Relaxed structures: amorphous SiO2/HfO2 with an oxide layer of 75% Sr and 25% U

Each slab has the added oxide between SiO2 below and HfO2 above. Learned potentials melted, quenched and relaxed it. DFT then relaxed only its middle, for up to 12 steps.

A slab (Hf24O108Si24Sr6U2), relaxed in r2SCAN:
164
Lattice="10.5 0 0 0 10.5 0 0 0 29" pbc="T T F"
O 7.487 4.775 5.017
O 4.785 4.361 5.126
O 6.222 2.207 5.289
O 2.153 3.563 5.486
O 9.976 4.324 5.45
O 9.567 6.902 5.482
Si 6.265 3.812 5.575
O 1.538 8.068 5.702
O 0.274 1.742 5.776
Si 8.825 5.439 5.78
O 6.051 10.086 5.849
O 8.296 1.01 5.943
O 9.984 9.557 5.871
Si 0.625 3.317 6.02
Si 3.409 4.463 6.009
O 2.889 5.972 6.031
O 4.306 8.141 6.106
Si 10.488 8.053 6.22
Si 6.728 1.001 6.273
Si 9.77 0.587 6.364
Si 2.859 7.511 6.471
Si 5.507 8.925 6.852
O 6.395 3.799 7.196
O 8.242 5.737 7.266
O 6.797 7.999 7.29
O 3.838 4.085 7.543
O 0.604 3.731 7.575
O 6.477 1.127 7.901
O 0.049 7.833 7.872
O 9.853 0.628 7.97
Si 7.15 6.618 8.083
O 2.609 7.785 8.054
Si 5.287 4.387 8.205
O 4.895 9.647 8.171
O 5.663 5.964 8.271
Si 1.254 7.089 8.776
O 1.385 5.54 8.943
Si 5.399 0.586 8.958
Si 0.618 3.918 9.159
O 4.021 1.425 9.369
O 9.687 4.749 9.498
O 7.868 6.746 9.529
Si 10.086 0.942 9.581
O 2.161 3.322 9.621
O 5.038 3.74 9.656
Sr 2.748 9.712 9.718
O 10.346 2.508 9.751
Si 3.637 2.955 10.052
O 0.737 0.101 10.295
O 6.171 0.568 10.346
O 1.455 7.664 10.318
Si 8.852 5.75 10.375
O 8.75 0.398 10.463
Si 7.396 0.051 11.257
O 9.876 6.631 11.265
O 4.333 9.155 11.253
O 7.941 4.906 11.43
O 5.525 6.696 11.373
Si 0.943 6.779 11.634
O 7.009 8.971 11.57
O 3.599 3.253 11.676
O 1.783 5.376 11.847
Si 5.521 8.315 11.773
Si 2.833 4.377 12.611
Sr 0.379 10.234 12.712
O 7.375 0.728 12.756
Si 5.326 6.239 12.923
O 1.002 7.685 12.943
Si 8.013 4.813 13.021
O 4.018 5.352 13.249
O 2.541 0.217 13.526
O 7.786 3.285 13.549
O 5.29 7.832 13.455
O 9.803 1.668 13.63
O 6.601 5.489 13.575
O 9.334 5.401 13.704
Si 8.239 1.688 13.829
O 2.167 3.513 13.796
O 8.448 8.329 14.215
Hf 2.849 1.752 14.648
U 9.907 7.352 14.801
O 0.311 9.025 15.138
Sr 6.497 9.589 15.099
Sr 10.452 3.612 15.197
Sr 2.752 8.807 15.189
O 7.67 1.337 15.311
Sr 6.268 3.722 15.533
O 4.364 2.526 15.722
O 0.855 6.252 15.657
O 4.349 0 15.768
O 1.286 1.681 15.777
O 7.998 5.898 15.888
O 9.541 7.685 17.242
Hf 4.667 1.154 17.365
O 9.663 2.429 17.38
O 2.882 7.439 17.411
O 6.091 7.618 17.42
O 2.177 9.932 17.372
O 6.394 2.355 17.486
O 6.474 10.297 17.476
O 2.813 4.923 17.649
O 6.108 5.037 17.603
O 9.877 5.074 17.593
O 9.696 10.36 17.587
Hf 0.964 1.072 17.71
U 7.96 6.383 17.722
Hf 8.067 1.151 17.841
Hf 1.161 6.193 17.816
O 2.84 1.915 17.863
Hf 4.471 6.329 18.071
Hf 2.669 8.986 18.966
Hf 6.153 9.04 19.042
Hf 2.81 3.49 19.139
Hf 6.253 3.613 19.146
Hf 9.788 3.666 19.086
O 0.935 7.747 19.097
Hf 9.77 9.011 19.051
O 7.966 7.761 19.245
O 4.448 10.288 19.219
O 0.937 2.516 19.256
O 4.625 2.548 19.344
O 8.048 2.519 19.378
O 4.476 7.781 19.416
O 1.024 5.048 19.542
O 8.001 5.083 19.484
O 7.981 10.306 19.529
O 4.507 5.057 19.61
O 0.957 10.278 19.564
O 2.741 3.924 21.203
O 6.243 3.921 21.201
O 9.738 3.923 21.2
O 2.745 9.174 21.207
O 6.239 9.172 21.201
O 9.74 9.172 21.204
O 2.741 1.202 21.399
O 6.239 1.2 21.4
O 9.74 1.199 21.397
O 6.241 6.45 21.395
O 2.742 6.452 21.398
O 9.741 6.451 21.398
Hf 0.991 0.089 21.688
Hf 4.49 0.087 21.689
Hf 7.989 0.088 21.686
Hf 0.99 5.339 21.685
Hf 4.491 5.338 21.684
Hf 7.99 5.338 21.684
Hf 2.741 2.675 22.788
Hf 6.24 2.675 22.788
Hf 9.739 2.675 22.785
Hf 2.743 7.923 22.79
Hf 6.241 7.924 22.786
Hf 9.741 7.924 22.789
O 0.99 1.53 23.212
O 4.489 1.528 23.214
O 7.991 1.529 23.21
O 0.988 3.971 23.159
O 4.492 3.97 23.159
O 7.991 3.972 23.162
O 0.992 6.778 23.212
O 4.492 6.777 23.21
O 7.991 6.779 23.21
O 0.99 9.22 23.163
O 4.494 9.219 23.165
O 7.988 9.221 23.16

A slab (Hf24O108Si24Sr6U2), relaxed in r2SCAN:
164
Lattice="10.5 0 0 0 10.5 0 0 0 29" pbc="T T F"
O 8.751 1.072 5.024
O 0.899 1.515 5.141
O 9.747 3.645 5.231
O 7.981 8.925 5.301
O 6.188 0.344 5.501
O 9.071 6.394 5.508
O 3.649 1.097 5.556
Si 9.928 2.061 5.611
Si 7.746 10.481 5.741
O 7.373 4.471 5.88
Si 8.949 4.845 6.013
Si 2.13 1.106 6.139
Si 8.864 7.868 6.183
O 10.311 8.581 6.262
Si 5.07 1.144 6.354
O 5.533 2.681 6.52
O 1.906 10.106 6.716
Si 6.373 3.944 7.031
O 9.815 1.931 7.24
O 8.029 0.079 7.347
O 2.064 2.247 7.272
O 5.334 5.141 7.372
Si 0.784 9.171 7.399
O 9.45 4.824 7.57
O 8.181 7.773 7.668
O 4.922 0.519 7.854
O 1.421 7.861 8.084
Si 9.256 0.728 8.179
O 7.304 3.575 8.324
O 10.433 10.126 8.411
O 3.167 4.187 8.521
Si 4.35 5.271 8.64
Si 2.384 2.801 8.736
O 3.718 6.763 8.72
Si 8.504 4.545 8.875
Si 8.059 7.544 9.24
Si 2.307 7.271 9.257
Si 4.684 0.901 9.476
O 3.291 1.738 9.525
O 7.921 5.933 9.469
O 8.815 1.228 9.627
O 1.057 2.974 9.613
O 5.894 1.93 9.919
O 9.365 8.2 9.899
O 5.038 4.97 10.048
O 1.57 6.011 9.985
O 6.759 8.172 10.014
O 9.257 3.949 10.193
O 2.514 8.454 10.313
O 4.577 10.32 10.677
Si 0.11 3.31 10.832
Si 8.938 0.998 11.222
Si 6.228 2.252 11.475
Si 1.075 5.985 11.527
Si 9.589 8.386 11.525
Si 5.275 5.015 11.63
Si 6.619 7.984 11.634
O 10.188 2.001 11.72
O 10.157 6.698 11.652
O 9.015 10.002 11.685
O 6.453 3.859 11.804
O 7.657 1.657 11.947
O 0.755 4.402 11.888
O 5.88 6.531 11.926
Si 2.105 8.493 11.869
O 0.58 8.948 12.02
O 8.131 7.803 12.226
O 5.061 1.581 12.364
O 2.166 6.881 12.389
O 5.842 9.106 12.479
Si 4.635 10.311 12.462
O 3.175 9.369 12.638
O 4.148 4.705 12.694
Sr 8.553 5.364 12.841
O 4.552 0.09 14.109
Sr 4.361 6.698 14.15
O 10.056 7.015 14.332
O 6.864 6.145 14.379
Sr 3.977 2.76 14.49
Sr 10.013 1.561 14.88
O 8.347 3.917 14.939
O 0.675 9.965 14.852
O 8.648 10.049 15.36
U 9.982 8.494 15.522
Sr 6.298 10.06 15.749
O 5.194 4.83 15.759
Sr 2.87 10.001 15.795
O 1.575 2.216 15.925
U 7.143 5.122 15.98
O 4.773 8.046 16.097
O 5.001 1.641 16.278
O 8.318 7.255 16.385
O 1.479 7.931 16.374
O 7.135 3.744 17.653
O 9.926 8.879 17.817
O 10.11 1.083 17.93
Hf 1.394 2.4 17.867
O 3.233 3.426 17.894
O 10.098 3.601 17.871
Hf 4.832 7.369 17.908
O 2.968 0.874 17.996
O 3.116 6.161 17.983
O 6.609 6.2 17.98
O 6.84 1.123 18.105
Hf 4.732 2.058 18.107
O 10.191 6.376 18.241
Hf 1.467 7.456 18.303
Hf 8.521 2.383 18.425
Hf 8.377 7.554 18.411
O 6.389 8.754 18.353
O 3.464 8.682 18.529
Hf 3.224 4.793 19.49
Hf 10.138 10.193 19.462
O 5.082 3.607 19.568
O 1.446 3.728 19.598
Hf 6.661 4.866 19.572
Hf 10.252 4.859 19.557
Hf 2.915 10.226 19.637
Hf 6.805 10.271 19.58
O 1.259 8.973 19.658
O 8.451 9.043 19.833
O 4.868 0.658 19.883
O 8.435 3.716 19.895
O 1.322 0.996 20.008
O 8.486 1.042 20.038
O 1.501 6.191 20.047
O 4.935 6.201 19.985
O 8.323 6.249 20.012
O 3.159 5.051 21.684
O 6.661 5.052 21.682
O 10.167 5.059 21.687
O 3.161 10.303 21.68
O 6.665 10.302 21.68
O 10.16 10.308 21.682
O 3.162 2.329 21.877
O 6.664 2.329 21.876
O 10.163 2.336 21.873
O 3.162 7.578 21.879
O 6.664 7.578 21.877
O 10.164 7.584 21.876
Hf 1.41 1.218 22.162
Hf 4.912 1.216 22.164
Hf 8.414 1.216 22.166
Hf 1.412 6.465 22.171
Hf 4.912 6.465 22.168
Hf 8.415 6.467 22.166
Hf 3.162 3.8 23.268
Hf 6.663 3.8 23.266
Hf 10.164 3.802 23.268
Hf 3.163 9.052 23.264
Hf 6.664 9.051 23.265
Hf 10.164 9.054 23.266
O 1.413 5.095 23.647
O 4.911 5.093 23.64
O 8.41 5.094 23.638
O 1.411 10.346 23.635
O 4.912 10.344 23.637
O 8.411 10.345 23.641
O 1.411 2.652 23.692
O 4.913 2.652 23.69
O 8.415 2.653 23.694
O 1.413 7.905 23.695
O 4.913 7.903 23.691
O 8.414 7.903 23.693

A slab (Hf24O108Si24Sr6U2), relaxed in r2SCAN:
164
Lattice="10.5 0 0 0 10.5 0 0 0 30" pbc="T T F"
O 8.5 3.417 5.128
O 6.526 1.433 5.647
Si 7.221 2.867 6.048
O 3.839 0.305 6.216
O 5.876 3.805 6.261
Si 9.366 3.855 6.518
Si 5.399 0.698 6.613
O 0.466 3.497 6.738
O 9.153 5.465 6.67
O 6.089 9.77 6.881
O 1.533 9.385 7.067
Si 2.679 0.043 7.364
O 8.234 2.994 7.4
O 3.312 3.668 7.361
O 7.688 7.738 7.458
O 1.906 1.447 7.596
Si 4.943 3.433 7.571
Si 1.785 3.06 7.663
O 5.182 1.82 7.803
Si 8.811 6.591 7.791
O 10.291 7.312 7.983
Si 6.584 8.789 8.048
Si 1.046 8.331 8.246
O 2.461 7.602 8.69
O 5.242 8.067 8.671
O 3.459 9.999 8.71
O 5.672 4.279 8.751
O 8.081 5.749 8.988
O 7.314 9.8 9.097
O 1.367 3.552 9.159
Si 3.756 8.474 9.242
O 0.505 9.265 9.46
Si 6.784 5.056 9.682
O 5.982 6.186 10.541
Si 7.672 9.975 10.663
Si 1.325 3.352 10.79
O 7.464 4.077 10.772
O 3.765 8.62 10.834
Si 0.062 8.932 10.999
O 8.978 9.171 11.029
Sr 4.479 0.839 11.052
O 7.667 1.066 11.055
O 2.801 2.829 11.247
O 0.296 2.205 11.298
O 0.986 4.817 11.38
O 0.232 7.352 11.354
O 6.501 9.346 11.574
O 0.804 10.13 11.777
O 4.144 4.9 11.862
Si 5.384 5.872 12.028
Si 0.209 5.96 12.237
Si 7.862 4.45 12.31
O 5.042 2.515 12.424
Si 0.369 1.033 12.491
Si 3.776 3.446 12.501
O 9.193 5.358 12.454
Si 3.803 8.388 12.475
Si 7.928 1.454 12.648
O 4.79 7.152 12.796
O 6.622 5.321 12.942
O 2.313 8.289 12.949
O 9.354 0.852 13.04
O 7.973 3.019 13.043
O 4.622 9.664 13.059
Si 6.289 9.55 13.227
O 6.796 0.622 13.479
O 1.362 1.411 13.641
O 0.93 6.256 13.652
O 2.978 3.625 13.849
Si 1.302 7.827 14.207
O 6.907 8.579 14.252
O 10.493 8.635 14.423
O 3.729 0.766 14.776
U 2.53 1.969 15.409
O 2.37 7.751 15.42
Sr 6.341 6.726 15.669
Sr 6.182 1.371 15.906
O 1.216 3.121 16.035
Sr 2.559 5.341 16.052
O 4.161 3.198 16.225
O 6.728 3.943 16.233
O 4.816 8.591 16.441
O 1.629 10.475 16.52
Sr 9.411 8.928 16.616
Sr 9.336 4.406 16.759
U 3.185 9.336 16.877
O 8.069 0.64 17.049
Si 5.361 3.981 17.099
O 0.662 6.015 17.116
O 8.125 6.632 17.077
O 4.253 0.617 17.209
O 4.738 5.513 17.154
O 5.517 2.949 18.392
O 2.998 7.851 18.46
O 9.863 2.405 18.779
O 6.172 7.805 18.836
O 2.604 2.419 18.887
O 9.742 7.712 18.864
O 9.922 10.319 18.9
Hf 8.218 1.009 18.963
O 9.563 5.117 19.007
O 2.705 5.29 18.997
Hf 0.814 6.319 19.046
O 2.665 10.368 18.993
O 6.223 0.254 19.124
O 6.301 5.279 19.072
Hf 7.925 6.579 19.088
Hf 4.378 1.242 19.231
Hf 4.533 6.446 19.182
Hf 0.982 1.238 19.374
O 7.795 2.653 20.199
Hf 2.675 3.836 20.443
Hf 6.236 9.127 20.411
Hf 6.18 3.85 20.46
Hf 9.62 3.754 20.472
O 1.101 7.855 20.507
Hf 2.761 8.973 20.489
Hf 9.775 8.988 20.469
O 7.961 7.943 20.643
O 4.463 2.664 20.698
O 4.453 7.884 20.664
O 0.926 2.617 20.803
O 0.889 5.112 20.843
O 8.107 10.415 20.825
O 4.444 5.195 20.872
O 0.979 10.405 20.947
O 4.414 10.424 20.892
O 7.969 5.108 20.971
O 2.712 4 22.574
O 6.209 4.004 22.576
O 9.715 4.007 22.572
O 2.714 9.252 22.565
O 6.214 9.255 22.569
O 9.713 9.257 22.573
O 2.715 1.278 22.767
O 6.216 1.283 22.762
O 9.715 1.283 22.759
O 2.713 6.526 22.761
O 6.215 6.53 22.764
O 9.712 6.534 22.77
Hf 0.964 0.165 23.051
Hf 4.465 0.165 23.051
Hf 7.965 0.166 23.052
Hf 0.961 5.415 23.056
Hf 4.463 5.411 23.055
Hf 7.964 5.417 23.057
Hf 2.715 7.999 24.149
Hf 2.714 2.749 24.158
Hf 6.215 2.748 24.157
Hf 9.716 2.75 24.154
Hf 6.215 8.002 24.152
Hf 9.714 8.004 24.158
O 0.96 4.042 24.53
O 4.46 4.044 24.534
O 7.966 4.042 24.527
O 0.966 9.294 24.524
O 4.463 9.294 24.523
O 7.963 9.296 24.525
O 0.963 1.6 24.58
O 4.467 1.602 24.579
O 7.965 1.601 24.58
O 0.966 6.853 24.581
O 4.464 6.852 24.575
O 7.962 6.854 24.586

A slab (Hf24O108Si24Sr6U2), relaxed in r2SCAN:
164
Lattice="10.5 0 0 0 10.5 0 0 0 29" pbc="T T F"
O 1.021 2.878 5.071
O 8.848 3.365 5.051
O 9.662 0.844 5.201
O 3.728 3.622 5.236
O 8.934 8.699 5.198
O 1.872 5.429 5.258
O 8.555 5.945 5.28
O 5.6 1.878 5.539
O 6.349 4.383 5.533
Si 10.038 2.383 5.591
Si 2.183 3.877 5.666
Si 7.954 4.515 5.797
O 3.03 7.819 5.885
Si 8.817 10.15 5.933
Si 5.149 3.364 5.984
Si 9.135 7.288 6
O 7.244 10.468 6.05
O 4.617 9.996 6.053
Si 1.817 6.752 6.213
O 0.26 7.228 6.177
Si 5.798 0.552 6.429
Si 4.233 8.568 6.72
O 5.679 7.827 6.915
O 10.024 2.492 7.219
O 2.139 3.711 7.287
O 8.171 4.303 7.412
O 8.223 7.359 7.359
O 9.385 9.998 7.434
O 4.959 3.397 7.612
O 2.187 6.271 7.724
O 5.723 0.973 8.012
Si 6.803 7.678 8.084
Si 9.48 3.697 8.161
O 3.749 8.803 8.234
O 1.15 9.013 8.232
O 0.044 4.913 8.263
Si 1.66 4.864 8.319
Si 10.202 9.527 8.715
Si 5.438 2.402 8.812
Si 2.513 9.346 9.121
O 2.523 0.469 9.198
O 9.172 2.967 9.547
O 6.459 7.332 9.519
O 6.598 3.224 9.586
O 2.228 4.625 9.8
O 4.278 2.261 9.903
O 9.57 9.442 10.088
Si 3.193 1.219 10.51
Si 7.94 3.233 10.596
O 2.391 8.673 10.551
O 8.126 4.844 10.971
Sr 5.438 5.448 11.047
O 0.242 5.646 11.125
Si 1.78 5.162 11.312
O 3.897 0.065 11.378
O 2.064 1.946 11.361
O 2.966 6.226 11.649
O 7.708 2.154 11.708
Si 9.373 5.324 12.018
Si 2.846 9.45 12.001
O 1.925 4.109 12.503
O 6.546 6.695 12.514
Sr 9.954 8.993 12.527
O 9.578 3.89 12.729
O 1.563 10.021 12.686
Si 2.07 2.505 12.916
O 3.704 8.391 12.856
O 9.178 6.52 13.036
Si 3.1 6.922 13.212
O 5.759 0.907 13.47
O 6.628 4.201 13.593
O 0.688 2.195 13.763
O 3.324 2.347 13.84
O 1.59 6.968 13.767
U 7.133 2.031 13.906
O 8.455 0.058 13.993
O 4.223 6.079 13.981
Si 10.156 3.417 14.172
U 6.702 6.215 14.322
O 7.139 8.24 14.417
O 0.388 4.639 14.881
O 8.961 2.713 15.01
O 9.78 8.624 15
Si 8.243 9.275 15.004
Hf 0.097 6.653 15.245
Sr 2.954 4.423 15.37
O 6.212 2.278 15.59
Sr 4.019 0.86 15.847
O 8.668 6.26 15.768
Sr 0.12 0.707 16.046
O 6.25 5.888 16.167
O 7.695 9.768 16.389
O 2.111 2.545 16.57
O 1.561 6.386 16.578
O 2.034 9.942 16.575
Sr 7.368 2.82 17.72
Hf 7.769 6.351 17.695
O 5.911 0.608 17.936
O 3.718 4.505 18.021
O 8.979 4.727 18.017
O 8.807 0.88 18.093
O 3.74 8.029 18.134
O 9.024 7.991 18.063
Hf 2.542 6.297 18.344
O 3.269 1.005 18.431
O 6.503 7.894 18.443
Hf 2.357 9.582 18.435
Hf 7.403 9.787 18.381
Hf 2.345 2.915 18.469
O 6.46 5.261 18.855
O 0.509 2.495 19.063
O 1.365 4.842 19.13
O 1.371 7.698 19.138
O 0.626 10.07 19.317
Hf 4.912 0.987 19.693
O 5.968 2.687 19.66
Hf 9.968 4.425 19.677
Hf 10.039 8.145 19.732
Hf 9.829 1.059 19.757
Hf 4.97 4.411 19.756
Hf 4.975 8.131 19.76
O 6.102 9.826 20.067
O 3.502 2.831 20.243
O 3.875 6.284 20.156
O 9.166 6.296 20.208
O 3.586 9.668 20.22
O 8.736 9.736 20.201
O 8.805 2.818 20.26
O 4.802 1.026 21.894
O 10.049 1.023 21.874
O 4.8 4.525 21.893
O 10.05 4.518 21.878
O 4.803 8.02 21.892
O 10.05 8.024 21.876
O 2.274 1.022 22.081
O 7.521 1.019 22.078
O 2.276 4.519 22.083
O 7.521 4.521 22.071
O 2.277 8.024 22.082
O 7.522 8.019 22.068
Hf 3.392 2.77 22.379
Hf 8.639 2.771 22.356
Hf 3.393 6.272 22.376
Hf 8.64 6.27 22.356
Hf 3.391 9.773 22.375
Hf 8.638 9.77 22.355
Hf 0.798 1.02 23.464
Hf 6.057 1.018 23.475
Hf 0.802 4.517 23.466
Hf 6.058 4.52 23.472
Hf 0.801 8.021 23.463
Hf 6.059 8.017 23.471
O 10.007 2.77 23.831
O 10.008 6.271 23.83
O 4.761 9.773 23.847
O 10.006 9.776 23.829
O 1.949 2.768 23.9
O 4.763 2.774 23.852
O 7.205 2.771 23.889
O 1.948 6.27 23.893
O 4.762 6.272 23.852
O 7.206 6.27 23.887
O 1.947 9.771 23.896
O 7.205 9.764 23.889

A slab (Hf24O108Si24Sr6U2), relaxed in r2SCAN:
164
Lattice="10.5 0 0 0 10.5 0 0 0 30" pbc="T T F"
O 0.058 4.29 5.484
O 0.013 8.662 5.476
O 9.067 2.102 5.592
O 8.322 10.027 5.555
O 1.52 6.485 5.726
O 8.272 7.332 5.75
O 2.605 4.09 5.849
O 2.578 8.879 5.816
O 6.614 1.457 5.873
O 8.034 4.657 5.946
Si 9.034 8.709 6.125
Si 8.101 0.973 6.228
Si 9.26 3.594 6.153
Si 1.323 4.971 6.223
Si 1.286 8.006 6.204
O 4.821 10.1 6.239
O 4.25 2.17 6.333
O 4.728 7.453 6.37
Si 5.319 1.043 6.729
O 4.949 4.838 6.671
Si 3.943 8.838 6.666
Si 3.852 3.66 6.761
Si 8.076 6.075 6.753
Si 5.199 6.271 7.376
O 6.773 6.34 7.637
O 9.126 8.83 7.75
O 9.481 3.463 7.77
O 9.29 6.03 7.835
O 1.049 8.034 7.817
O 8.233 0.871 7.851
O 1.112 4.947 7.851
O 3.565 8.89 8.245
O 5.707 0.946 8.319
O 3.523 3.583 8.321
Si 10.117 4.784 8.474
O 4.507 6.543 8.823
Si 10.39 8.672 8.752
Si 7.152 0.854 9.07
O 1.491 1.993 9.098
O 0.213 10.189 9.127
Si 4.231 8.013 9.453
Si 2.753 2.943 9.624
O 7.539 10.02 9.843
O 5.727 8.334 9.919
Si 0.646 0.931 10.018
O 7.385 2.18 10.004
O 9.854 5.002 10.044
O 10.106 7.722 10.039
O 9.937 1.797 10.628
O 3.81 2.105 10.601
O 2.33 4.185 10.622
O 3.291 8.099 10.743
Si 9.928 6.391 10.939
Si 6.484 9.376 10.88
O 1.565 0.271 11.153
Si 8.465 2.022 11.238
O 5.352 10.496 11.175
Si 4.487 1.184 11.808
O 0.707 6.069 11.839
Sr 5.067 4.374 11.898
Si 1.901 4.991 12.019
O 8.77 6.536 12.047
O 7.923 0.723 12.052
O 7.224 8.649 12.082
O 3.115 6.075 12.281
Si 3.265 7.728 12.342
O 8.365 3.143 12.402
O 6.245 6.183 12.532
O 5.4 2.139 12.723
Si 1.95 10.332 12.652
O 3.444 0.482 12.842
Si 7.451 7.203 12.773
O 2.016 8.7 12.85
O 1.631 4.045 13.245
O 4.484 7.994 13.321
O 1.018 0.582 13.69
U 7.359 1.589 13.879
Sr 9.857 4.497 14.225
O 4.727 4.776 14.26
O 8.937 0.531 14.412
O 7.427 7.304 14.389
Hf 5.355 6.531 14.566
O 6.333 0.361 14.918
O 7.949 3.013 15.193
O 10.256 8.855 15.55
U 0.212 0.385 15.641
Sr 4.013 0.675 15.605
Sr 2.684 4.426 15.585
O 0.751 5.98 15.623
O 3.53 7.053 15.735
O 10.435 2.45 15.765
O 2.046 9.851 15.921
Hf 1.456 7.776 15.986
O 6.042 6.127 16.568
Sr 7.886 8.734 16.695
O 2.596 2.322 16.828
O 9.254 0.414 16.979
Hf 8.755 2.613 17.123
O 6.597 3.328 17.429
O 5.475 8.751 17.393
Hf 4.423 6.981 17.598
O 5.085 0.959 17.695
O 8.953 4.442 17.742
O 1.277 7.822 17.9
O 2.947 5.462 18.01
Hf 6.973 5.152 18.179
O 8.076 6.815 18.53
O 0.192 1.984 18.563
O 7.975 1.713 18.745
Hf 2.265 2.067 18.685
Sr 0.406 5.48 18.669
O 2.793 0.141 18.947
Hf 4.684 9.901 18.87
Hf 5.986 2.183 18.999
O 5.281 5.846 19.095
O 3.707 8.123 19.103
O 8.659 9.445 19.148
O 4.093 3.023 19.425
Hf 9.445 0.739 19.727
Hf 1.83 8.492 19.767
Hf 3.517 5.009 19.876
O 5.842 0.358 20.145
O 1.796 3.754 20.111
Hf 8.655 7.758 20.149
O 6.633 3.829 20.187
O 0.618 10.109 20.215
O 0.029 7.379 20.273
O 2.272 6.522 20.622
O 8.117 1.099 21.298
O 0.011 1.763 21.444
O 2.856 9.336 21.468
O 10.251 5.018 21.651
O 7.963 6.092 21.689
O 8.135 8.922 21.745
O 4.546 5.306 21.806
O 5.45 8.68 21.887
Hf 1.339 0.129 22.087
Hf 1.054 3.475 22.051
Hf 6.038 3.787 22.072
Hf 6.48 0.026 22.154
O 5.343 1.865 22.227
Hf 0.946 6.736 22.308
O 0.488 8.705 22.423
O 2.366 2.025 22.578
Hf 6.617 7.209 22.834
Hf 9.037 1.71 22.997
O 7.671 3.206 23.119
O 1.982 4.931 23.057
Hf 8.826 5.018 23.214
Hf 3.825 8.845 23.29
O 6.548 5.282 23.521
O 2.529 7.259 23.516
Hf 9.21 8.989 23.456
O 10.358 0.261 23.607
O 10.134 3.399 23.64
Hf 3.836 5.519 23.62
O 7.86 0.167 23.663
Hf 3.952 1.616 23.66
O 9.909 6.678 23.7
O 2.631 10.408 23.82
O 5.144 10.426 23.78
O 4.283 3.566 24.135
O 4.914 7.231 24.053
O 7.676 7.967 24.227

A slab (Hf24O108Si24Sr6U2), relaxed in r2SCAN:
164
Lattice="10.5 0 0 0 10.5 0 0 0 29" pbc="T T F"
O 4.976 3.59 5.09
O 7.311 4.863 5.142
O 5.118 6.359 5.151
O 6.064 8.851 5.203
O 5.819 0.955 5.292
O 8.28 0.032 5.423
O 8.697 2.614 5.397
O 0.345 1.408 5.469
O 3.318 1.573 5.569
Si 5.746 4.946 5.607
Si 4.845 2.131 5.843
O 3.46 8.271 5.806
Si 6.719 10.214 5.827
O 9.864 5.05 5.9
Si 5.002 7.804 5.88
Si 9.296 1.217 5.973
Si 8.514 4.124 5.954
Si 1.825 1.175 6.147
O 1.703 10.051 6.152
O 1.164 7.209 6.358
Si 2.095 8.552 6.632
Si 0.31 5.913 6.932
O 5.679 4.941 7.24
O 1.847 2.175 7.435
O 5.481 2.404 7.353
O 7.958 3.794 7.451
O 5.318 7.782 7.48
O 6.62 9.999 7.465
O 9.252 0.925 7.602
O 1.253 4.799 7.664
Si 6.4 3.652 7.924
O 9.771 6.56 7.957
O 2.117 8.838 8.231
Si 1.799 3.466 8.413
Si 5.643 9.071 8.414
O 8.858 8.914 8.631
O 4.357 10.012 8.732
Si 8.96 0.066 8.938
O 3.171 3.822 9.179
Si 9.421 7.448 9.301
Si 2.904 9.739 9.303
O 0.778 2.791 9.512
O 6.553 3.384 9.47
O 10.29 0.207 9.84
O 2.291 0.637 9.788
O 7.843 0.96 9.809
O 6.11 8.578 9.878
Si 0.89 1.324 10.221
O 8.434 6.564 10.276
O 0.252 7.657 10.281
Si 7.605 2.519 10.35
O 3.531 6.086 10.388
O 3.054 8.812 10.582
O 9.005 3.265 10.654
Si 3.232 4.497 10.667
Si 3.432 7.424 11.262
O 1.796 4.346 11.389
O 6.475 5.236 11.522
Si 5.98 8.718 11.535
O 4.353 3.802 11.577
O 6.716 2.527 11.727
Si 7.649 6.338 11.743
O 0.773 1.583 11.808
Si 0.586 7.416 11.87
O 4.763 7.71 12.106
O 7.274 7.897 12.079
O 5.873 10.152 12.124
Si 5.854 3.878 12.226
U 10.464 3.673 12.258
O 2.191 7.318 12.301
O 0.062 6.022 12.469
O 10.467 8.548 12.855
Sr 7.651 0.722 13.152
O 8.287 5.873 13.153
O 8.998 2.963 13.253
Sr 1.413 0.095 13.709
O 5.819 3.765 13.804
O 0.879 3.406 13.913
Hf 9.617 7.069 14.247
Sr 3.186 7.332 14.693
O 10.253 0.917 15.186
O 0.868 6.815 15.194
Sr 7.784 3.803 15.278
O 8.771 8.589 15.349
O 2.844 9.552 15.445
O 7.399 1.188 15.452
O 2.478 1.566 15.469
Sr 4.135 3.331 15.601
O 4.356 5.693 15.761
O 8.997 5.916 15.775
Hf 0.763 2.57 16.07
O 1.864 4.263 16.164
Hf 8.731 0.104 16.31
Hf 0.498 5.586 16.793
O 6.299 7.001 16.913
U 2.893 0.21 17.105
O 9.961 3.789 17.131
Si 5.266 5.795 17.053
Hf 8.176 7.508 17.064
O 6.149 4.352 17.162
O 9.305 1.114 17.826
O 4.158 1.826 17.764
O 7.976 9.305 17.793
O 1.285 9.517 17.772
O 4.328 9.471 17.772
O 1.329 1.862 17.856
O 9.866 6.96 17.938
O 4.405 5.859 18.419
O 1.365 5.789 18.685
Hf 6.952 4.112 19.035
Hf 10.207 2.33 19.135
O 7.991 5.75 19.177
O 8.156 2.671 19.328
O 2.82 0.287 19.627
Hf 9.909 5.97 19.74
Hf 1.238 9.364 19.712
Hf 3.93 2.196 19.772
Hf 3.047 5.785 19.794
Hf 4.436 9.209 19.788
Sr 7.925 0.018 19.885
O 2.828 3.81 19.89
O 2.762 7.978 19.893
O 0.077 0.58 20.206
O 5.408 0.557 20.242
O 5.444 3.712 20.192
O 10.47 4.09 20.216
O 0.085 7.767 20.332
O 5.565 7.77 20.318
O 9.307 2.348 21.909
O 4.056 2.352 21.91
O 4.059 5.845 21.905
O 9.306 5.85 21.905
O 4.056 9.361 21.902
O 9.305 9.36 21.901
O 6.582 2.347 22.099
O 1.332 2.35 22.108
O 1.329 5.847 22.102
O 6.58 5.843 22.105
O 6.579 9.346 22.102
O 1.329 9.352 22.098
Hf 0.213 0.6 22.393
Hf 5.463 0.597 22.391
Hf 0.215 4.097 22.396
Hf 5.464 4.094 22.396
Hf 0.216 7.6 22.389
Hf 5.469 7.595 22.392
Hf 2.8 2.349 23.496
Hf 8.047 2.345 23.491
Hf 2.801 5.847 23.487
Hf 8.052 5.844 23.49
Hf 8.052 9.349 23.487
Hf 2.8 9.352 23.486
O 1.647 0.597 23.92
O 4.09 0.6 23.864
O 6.896 0.597 23.916
O 9.338 0.597 23.866
O 1.651 4.101 23.922
O 4.091 4.099 23.868
O 6.899 4.093 23.921
O 9.339 4.099 23.864
O 1.654 7.6 23.91
O 4.093 7.601 23.857
O 6.904 7.595 23.917
O 9.344 7.601 23.858
